Relaxed structures from a DFT study of these cases, among others:
- a bilayer of GaSe-type In2SSe (Se-In-In-S from the bottom) on InSe in AbbA BccB stacking; sites lettered from the bottom, anions in capitals, strained to a common lattice
- a bilayer of GaSe-type In2SSe (Se-In-In-S from the bottom) on InSe in AbbA CaaC stacking; sites lettered from the bottom, anions in capitals, strained to a common lattice
- a bilayer of GaSe-type In2SSe (Se-In-In-S from the bottom) on InSe midway between AbbA BccB and AbbA CaaC stacking; sites lettered from the bottom, anions in capitals, strained to a common lattice
- a bilayer of GaSe-type In2SSe (Se-In-In-S from the bottom) on InSe in AbbA AbbA stacking; sites lettered from the bottom, anions in capitals, strained to a common lattice
- a bilayer of GaSe-type In2SSe (Se-In-In-S from the bottom) on InSe sliding from AbbA BccB to AbbA CaaC stacking; sites lettered from the bottom, anions in capitals, strained to a common lattice
- a bilayer of GaSe-type In2SSe (Se-In-In-S from the bottom) on InSe with its upper layer shifted 1/6 of the cell's long diagonal from AbbA AbbA stacking; sites lettered from the bottom, anions in capitals, strained to a common lattice
- a bilayer of GaSe-type In2SSe (Se-In-In-S from the bottom) on InSe with its upper layer shifted 5/12 of the cell's long diagonal from AbbA AbbA stacking; sites lettered from the bottom, anions in capitals, strained to a common lattice
- a bilayer of GaSe-type In2SSe (Se-In-In-S from the bottom) on InSe with its upper layer shifted 7/12 of the cell's long diagonal from AbbA AbbA stacking; sites lettered from the bottom, anions in capitals, strained to a common lattice

They can include metastable forms, forms that only their symmetry keeps from distorting, and reference structures, such as a clean host or a free molecule. Many lattices were held, and may come from another functional.

A free-standing sheet (4 In, 1 S and 3 Se atoms), relaxed in r2SCAN+rVV10:
8
Lattice="3.435 -1.9832 0 3.435 1.9832 0 0 0 28" pbc="T T F"
Se 0 0 6.762
In 2.29 0 8.064
In 2.29 0 10.85
Se 0 0 12.153
Se 0 0 16.024
In 2.29 0 17.326
In 2.29 0 20.118
S 0 0 21.238

A free-standing sheet (4 In, 1 S and 3 Se atoms), relaxed in r2SCAN+rVV10 with the layers' lateral shift held:
8
Lattice="3.435 -1.9832 0 3.435 1.9832 0 0 0 28" pbc="T T F"
Se 0.023 0 6.919
In 2.314 0 8.221
In 2.268 0 11.006
Se 6.844 0 12.309
Se 1.169 0 15.867
In 3.453 0 17.17
In 3.414 0 19.961
S 1.124 0 21.081

A free-standing sheet (4 In, 1 S and 3 Se atoms), relaxed in r2SCAN+rVV10:
8
Lattice="3.435 -1.9832 0 3.435 1.9832 0 0 0 28" pbc="T T F"
Se 0 0 7.128
In 2.29 0 8.429
In 2.29 0 11.215
Se 0 0 12.517
Se 2.29 0 15.66
In 4.58 0 16.96
In 4.58 0 19.752
S 2.29 0 20.871

A free-standing sheet (4 In, 1 S and 3 Se atoms), relaxed in r2SCAN+rVV10 with the layers' lateral shift held:
8
Lattice="3.435 -1.9832 0 3.435 1.9832 0 0 0 28" pbc="T T F"
Se 6.857 0 7.093
In 2.277 0 8.394
In 2.303 0 11.18
Se 0.013 0 12.481
Se 2.853 0 15.695
In 5.147 0 16.996
In 5.16 0 19.788
S 2.87 0 20.907

A free-standing sheet (4 In, 1 S and 3 Se atoms), relaxed in r2SCAN+rVV10 with the layers' lateral shift held:
8
Lattice="3.435 -1.9832 0 3.435 1.9832 0 0 0 28" pbc="T T F"
Se 6.866 0 7.063
In 2.286 0 8.365
In 2.296 0 11.151
Se 0.003 0 12.452
Se 3.438 0 15.724
In 5.731 0 17.025
In 5.721 0 19.818
S 3.431 0 20.937

A free-standing sheet (4 In, 1 S and 3 Se atoms), relaxed in r2SCAN+rVV10 with the layers' lateral shift held:
8
Lattice="3.435 -1.9832 0 3.435 1.9832 0 0 0 28" pbc="T T F"
Se 0.008 0 7.094
In 2.298 0 8.395
In 2.284 0 11.181
Se 6.86 0 12.482
Se 4.02 0 15.694
In 6.31 0 16.995
In 6.284 0 19.787
S 3.995 0 20.906

A free-standing sheet (4 In, 1 S and 3 Se atoms), relaxed in r2SCAN+rVV10:
8
Lattice="3.435 -1.9832 0 3.435 1.9832 0 0 0 28" pbc="T T F"
Se 0 0 7.129
In 2.29 0 8.43
In 2.29 0 11.216
Se 0 0 12.517
Se 4.58 0 15.659
In 0 0 16.96
In 0 0 19.752
S 4.58 0 20.871

A free-standing sheet (4 In, 1 S and 3 Se atoms), relaxed in r2SCAN+rVV10 with the layers' lateral shift held:
8
Lattice="3.435 -1.9832 0 3.435 1.9832 0 0 0 28" pbc="T T F"
Se 6.848 0 6.919
In 2.268 0 8.221
In 2.309 0 11.007
Se 0.024 0 12.309
Se 5.7 0 15.867
In 1.124 0 17.169
In 1.168 0 19.961
S 5.747 0 21.08

A free-standing sheet (4 In, 1 S and 3 Se atoms), relaxed in rev-vdW-DF2:
8
Lattice="3.4594 -1.9973 0 3.4594 1.9973 0 0 0 28" pbc="T T F"
Se 0 0 6.765
In 2.306 0 8.086
In 2.306 0 10.887
Se 0 0 12.211
Se 0 0 15.971
In 2.306 0 17.295
In 2.306 0 20.102
S 0 0 21.235

A free-standing sheet (4 In, 1 S and 3 Se atoms), relaxed in rev-vdW-DF2 with the layers' lateral shift held:
8
Lattice="3.4594 -1.9973 0 3.4594 1.9973 0 0 0 28" pbc="T T F"
Se 0.027 0 6.917
In 2.333 0 8.238
In 2.282 0 11.039
Se 6.889 0 12.363
Se 1.18 0 15.819
In 3.48 0 17.142
In 3.436 0 19.95
S 1.129 0 21.083

A free-standing sheet (4 In, 1 S and 3 Se atoms), relaxed in rev-vdW-DF2:
8
Lattice="3.4594 -1.9973 0 3.4594 1.9973 0 0 0 28" pbc="T T F"
Se 0 0 7.13
In 2.306 0 8.451
In 2.306 0 11.253
Se 0 0 12.577
Se 2.306 0 15.606
In 4.613 0 16.928
In 4.613 0 19.736
S 2.306 0 20.869

A free-standing sheet (4 In, 1 S and 3 Se atoms), relaxed in rev-vdW-DF2 with the layers' lateral shift held:
8
Lattice="3.4594 -1.9973 0 3.4594 1.9973 0 0 0 28" pbc="T T F"
Se 6.905 0 7.093
In 2.293 0 8.414
In 2.319 0 11.215
Se 0.014 0 12.539
Se 2.873 0 15.644
In 5.184 0 16.966
In 5.196 0 19.774
S 2.891 0 20.906

A free-standing sheet (4 In, 1 S and 3 Se atoms), relaxed in rev-vdW-DF2 with the layers' lateral shift held:
8
Lattice="3.4594 -1.9973 0 3.4594 1.9973 0 0 0 28" pbc="T T F"
Se 6.915 0 7.064
In 2.302 0 8.385
In 2.312 0 11.186
Se 0.003 0 12.51
Se 3.463 0 15.672
In 5.772 0 16.996
In 5.761 0 19.803
S 3.455 0 20.936

A free-standing sheet (4 In, 1 S and 3 Se atoms), relaxed in rev-vdW-DF2 with the layers' lateral shift held:
8
Lattice="3.4594 -1.9973 0 3.4594 1.9973 0 0 0 28" pbc="T T F"
Se 0.008 0 7.094
In 2.314 0 8.415
In 2.301 0 11.216
Se 6.909 0 12.539
Se 4.05 0 15.642
In 6.356 0 16.966
In 6.328 0 19.773
S 4.022 0 20.906

A free-standing sheet (4 In, 1 S and 3 Se atoms), relaxed in rev-vdW-DF2:
8
Lattice="3.4594 -1.9973 0 3.4594 1.9973 0 0 0 28" pbc="T T F"
Se 0 0 7.132
In 2.306 0 8.453
In 2.306 0 11.255
Se 0 0 12.577
Se 4.613 0 15.603
In 0 0 16.927
In 0 0 19.735
S 4.613 0 20.868

A free-standing sheet (4 In, 1 S and 3 Se atoms), relaxed in rev-vdW-DF2 with the layers' lateral shift held:
8
Lattice="3.4594 -1.9973 0 3.4594 1.9973 0 0 0 28" pbc="T T F"
Se 6.896 0 6.918
In 2.283 0 8.239
In 2.326 0 11.04
Se 0.026 0 12.364
Se 5.737 0 15.818
In 1.129 0 17.142
In 1.18 0 19.949
S 5.792 0 21.081

A free-standing sheet (4 In, 1 S and 3 Se atoms), relaxed in optB86b-vdW:
8
Lattice="3.4486 -1.991 0 3.4486 1.991 0 0 0 28" pbc="T T F"
Se 0 0 6.763
In 2.299 0 8.09
In 2.299 0 10.884
Se 0 0 12.214
Se 0 0 15.967
In 2.299 0 17.297
In 2.299 0 20.098
S 0 0 21.237

A free-standing sheet (4 In, 1 S and 3 Se atoms), relaxed in optB86b-vdW with the layers' lateral shift held:
8
Lattice="3.4486 -1.991 0 3.4486 1.991 0 0 0 28" pbc="T T F"
Se 0.029 0 6.915
In 2.328 0 8.241
In 2.273 0 11.036
Se 6.865 0 12.366
Se 1.178 0 15.816
In 3.47 0 17.145
In 3.424 0 19.946
S 1.124 0 21.085

A free-standing sheet (4 In, 1 S and 3 Se atoms), relaxed in optB86b-vdW:
8
Lattice="3.4486 -1.991 0 3.4486 1.991 0 0 0 28" pbc="T T F"
Se 0 0 7.125
In 2.299 0 8.451
In 2.299 0 11.247
Se 0 0 12.576
Se 2.299 0 15.607
In 4.598 0 16.934
In 4.598 0 19.736
S 2.299 0 20.874

A free-standing sheet (4 In, 1 S and 3 Se atoms), relaxed in optB86b-vdW with the layers' lateral shift held:
8
Lattice="3.4486 -1.991 0 3.4486 1.991 0 0 0 28" pbc="T T F"
Se 6.882 0 7.088
In 2.284 0 8.414
In 2.314 0 11.209
Se 0.015 0 12.538
Se 2.863 0 15.644
In 5.167 0 16.972
In 5.181 0 19.773
S 2.882 0 20.912

A free-standing sheet (4 In, 1 S and 3 Se atoms), relaxed in optB86b-vdW with the layers' lateral shift held:
8
Lattice="3.4486 -1.991 0 3.4486 1.991 0 0 0 28" pbc="T T F"
Se 6.893 0 7.059
In 2.295 0 8.385
In 2.305 0 11.18
Se 0.003 0 12.509
Se 3.452 0 15.672
In 5.754 0 17.001
In 5.743 0 19.802
S 3.444 0 20.941

A free-standing sheet (4 In, 1 S and 3 Se atoms), relaxed in optB86b-vdW with the layers' lateral shift held:
8
Lattice="3.4486 -1.991 0 3.4486 1.991 0 0 0 28" pbc="T T F"
Se 0.009 0 7.088
In 2.307 0 8.414
In 2.293 0 11.209
Se 6.886 0 12.537
Se 4.039 0 15.643
In 6.337 0 16.972
In 6.307 0 19.773
S 4.008 0 20.912

A free-standing sheet (4 In, 1 S and 3 Se atoms), relaxed in optB86b-vdW:
8
Lattice="3.4486 -1.991 0 3.4486 1.991 0 0 0 28" pbc="T T F"
Se 0 0 7.127
In 2.299 0 8.453
In 2.299 0 11.249
Se 0 0 12.576
Se 4.598 0 15.604
In 0 0 16.933
In 0 0 19.735
S 4.598 0 20.873

A free-standing sheet (4 In, 1 S and 3 Se atoms), relaxed in optB86b-vdW with the layers' lateral shift held:
8
Lattice="3.4486 -1.991 0 3.4486 1.991 0 0 0 28" pbc="T T F"
Se 6.872 0 6.915
In 2.274 0 8.242
In 2.321 0 11.037
Se 0.028 0 12.366
Se 5.717 0 15.815
In 1.124 0 17.144
In 1.178 0 19.945
S 5.775 0 21.084

A free-standing sheet (4 In, 1 S and 3 Se atoms), relaxed in LDA:
8
Lattice="3.3887 -1.9565 0 3.3887 1.9565 0 0 0 28" pbc="T T F"
Se 0 0 6.891
In 2.259 0 8.194
In 2.259 0 10.933
Se 0 0 12.241
Se 0 0 15.933
In 2.259 0 17.241
In 2.259 0 19.987
S 0 0 21.109

A free-standing sheet (4 In, 1 S and 3 Se atoms), relaxed in LDA with the layers' lateral shift held:
8
Lattice="3.3887 -1.9565 0 3.3887 1.9565 0 0 0 28" pbc="T T F"
Se 0.019 0 7.048
In 2.278 0 8.352
In 2.242 0 11.091
Se 6.757 0 12.399
Se 1.147 0 15.776
In 3.401 0 17.083
In 3.374 0 19.83
S 1.114 0 20.952

A free-standing sheet (4 In, 1 S and 3 Se atoms), relaxed in LDA:
8
Lattice="3.3887 -1.9565 0 3.3887 1.9565 0 0 0 28" pbc="T T F"
Se 0 0 7.291
In 2.259 0 8.594
In 2.259 0 11.334
Se 0 0 12.642
Se 2.259 0 15.533
In 4.518 0 16.84
In 4.518 0 19.587
S 2.259 0 20.709

A free-standing sheet (4 In, 1 S and 3 Se atoms), relaxed in LDA with the layers' lateral shift held:
8
Lattice="3.3887 -1.9565 0 3.3887 1.9565 0 0 0 28" pbc="T T F"
Se 6.763 0 7.247
In 2.244 0 8.551
In 2.274 0 11.291
Se 0.015 0 12.599
Se 2.815 0 15.575
In 5.079 0 16.883
In 5.09 0 19.63
S 2.831 0 20.752

A free-standing sheet (4 In, 1 S and 3 Se atoms), relaxed in LDA with the layers' lateral shift held:
8
Lattice="3.3887 -1.9565 0 3.3887 1.9565 0 0 0 28" pbc="T T F"
Se 6.772 0 7.215
In 2.254 0 8.518
In 2.266 0 11.258
Se 0.004 0 12.567
Se 3.392 0 15.608
In 5.654 0 16.916
In 5.643 0 19.662
S 3.384 0 20.785

A free-standing sheet (4 In, 1 S and 3 Se atoms), relaxed in LDA with the layers' lateral shift held:
8
Lattice="3.3887 -1.9565 0 3.3887 1.9565 0 0 0 28" pbc="T T F"
Se 0.007 0 7.248
In 2.266 0 8.552
In 2.255 0 11.292
Se 6.768 0 12.6
Se 3.968 0 15.574
In 6.227 0 16.883
In 6.198 0 19.63
S 3.939 0 20.752

A free-standing sheet (4 In, 1 S and 3 Se atoms), relaxed in LDA:
8
Lattice="3.3887 -1.9565 0 3.3887 1.9565 0 0 0 28" pbc="T T F"
Se 0 0 7.291
In 2.259 0 8.595
In 2.259 0 11.335
Se 0 0 12.642
Se 4.518 0 15.531
In 0 0 16.84
In 0 0 19.587
S 4.518 0 20.708

A free-standing sheet (4 In, 1 S and 3 Se atoms), relaxed in LDA with the layers' lateral shift held:
8
Lattice="3.3887 -1.9565 0 3.3887 1.9565 0 0 0 28" pbc="T T F"
Se 6.762 0 7.048
In 2.244 0 8.352
In 2.272 0 11.091
Se 0.018 0 12.399
Se 5.628 0 15.775
In 1.113 0 17.083
In 1.148 0 19.829
S 5.666 0 20.952

A free-standing sheet (4 In, 1 S and 3 Se atoms), relaxed in r2SCAN+rVV10 with the layers' lateral shift held:
8
Lattice="3.435 -1.9832 0 3.435 1.9832 0 0 0 28" pbc="T T F"
Se 3.433 1.959 7.003
In 2.288 -0.025 8.304
In 2.293 0.022 11.09
Se 3.436 -1.956 12.392
Se 3.437 0.471 15.784
In 5.728 0.476 17.086
In 5.722 0.518 19.878
S 3.433 0.517 20.997
